Relaxed surfaces of BaBe2N2 (I4/mcm)

Miller indices refer to the conventional cell with roughly a = 5.7 Å, c = 8.0 Å. A slab's termination, or an adsorbate's site, needn't be the most stable one. Unless it was free, the lattice is the bulk crystal's, which may come from another functional.

A (001) slab (6 Ba, 12 Be and 12 N atoms), relaxed in r2SCAN:
30
Lattice="5.6449 0 0 0 5.6449 0 0 0 28.4505" pbc="T T F"
Ba 0 0 8.297
Be 2.152 0.784 9.972
N 3.794 0.905 10.005
N 0.905 1.851 10.005
Be 4.861 2.152 9.972
Be 0.784 3.493 9.972
N 4.74 3.794 10.005
N 1.851 4.74 10.005
Be 3.493 4.861 9.972
Ba 0 0 12.118
Ba 2.822 2.822 12.116
Be 3.547 0.724 14.225
N 1.886 0.941 14.225
N 4.704 1.886 14.225
Be 0.724 2.098 14.225
Be 4.921 3.547 14.225
N 0.941 3.759 14.225
N 3.759 4.704 14.225
Be 2.098 4.921 14.225
Ba 0 0 16.332
Ba 2.822 2.822 16.335
N 3.794 0.905 18.446
N 0.905 1.851 18.446
N 4.74 3.794 18.446
N 1.851 4.74 18.446
Be 2.152 0.784 18.479
Be 4.861 2.152 18.479
Be 0.784 3.493 18.479
Be 3.493 4.861 18.479
Ba 0 0 20.154

A (001) slab (6 Ba, 12 Be and 12 N atoms), relaxed in r2SCAN with the first 10 atoms held:
30
Lattice="5.6449 0 0 0 5.6449 0 0 0 26.342" pbc="T T F"
Ba 0 0 12.117
Ba 2.822 2.822 12.117
Be 2.098 0.724 14.225
N 3.761 0.939 14.225
N 0.939 1.884 14.225
Be 4.921 2.098 14.225
Be 0.724 3.547 14.225
N 4.706 3.761 14.225
N 1.884 4.706 14.225
Be 3.547 4.921 14.225
Ba 0 0 7.902
Ba 2.822 2.822 7.902
Be 3.543 0.721 9.843
N 1.876 0.947 9.782
N 4.698 1.876 9.782
Be 0.721 2.102 9.843
Be 4.924 3.543 9.843
N 0.947 3.769 9.782
N 3.769 4.698 9.782
Be 2.102 4.924 9.843
Ba 0 0 16.509
Ba 2.822 2.822 16.509
N 1.891 0.932 18.344
N 4.713 1.891 18.344
N 0.932 3.754 18.344
N 3.754 4.713 18.344
Be 3.559 0.737 18.575
Be 0.737 2.085 18.575
Be 4.908 3.559 18.575
Be 2.085 4.908 18.575

A (103) slab (10 Ba, 20 Be and 20 N atoms), relaxed in r2SCAN:
50
Lattice="5.6449 0 0 2.8225 9.4593 0 0 0 27.7365" pbc="T T F"
Be 6.173 8.236 8.106
Ba 2.765 3.684 8.369
N 4.751 8.667 8.409
Be 3.596 7.515 8.471
N 7.578 7.831 8.584
N 3.705 5.965 9.157
Be 2.05 6.306 9.155
Ba 5.701 0.775 9.375
Be 4.962 5.034 9.599
N 6.6 5.23 9.757
N 4.691 3.443 10.238
Be 6.335 3.696 10.369
N 1.892 2.673 10.824
Ba 5.602 7.803 10.823
Be 3.564 2.456 10.932
Be 2.1 1.214 11.647
N 3.76 1.056 11.813
Ba 2.835 5.352 11.945
N 0.936 0.195 12.198
Be 4.92 0.012 12.302
Be 3.539 8.192 13.003
N 7.533 8.005 13.109
Ba 5.637 2.807 13.237
Be 6.376 6.942 13.577
N 4.705 7.174 13.564
N 6.585 5.398 14.172
Be 4.913 5.63 14.16
Ba 2.83 0.306 14.5
N 3.757 4.567 14.627
Be 2.106 4.38 14.733
Be 3.547 3.101 15.434
N 1.886 2.918 15.539
Ba 2.81 7.22 15.791
N 4.707 2.057 15.923
Be 0.723 1.898 16.089
Be 4.903 0.657 16.805
N 0.931 0.44 16.913
Ba 5.688 4.769 16.913
Be 4.955 8.877 17.368
N 6.599 9.13 17.498
N 4.69 7.342 17.98
Be 6.327 7.538 18.138
Ba 2.766 2.338 18.362
Be 3.594 6.266 18.582
N 7.585 6.607 18.579
N 3.712 4.741 19.153
N 6.539 3.905 19.327
Be 2.049 5.057 19.266
Ba 2.88 8.888 19.367
Be 5.116 4.337 19.631
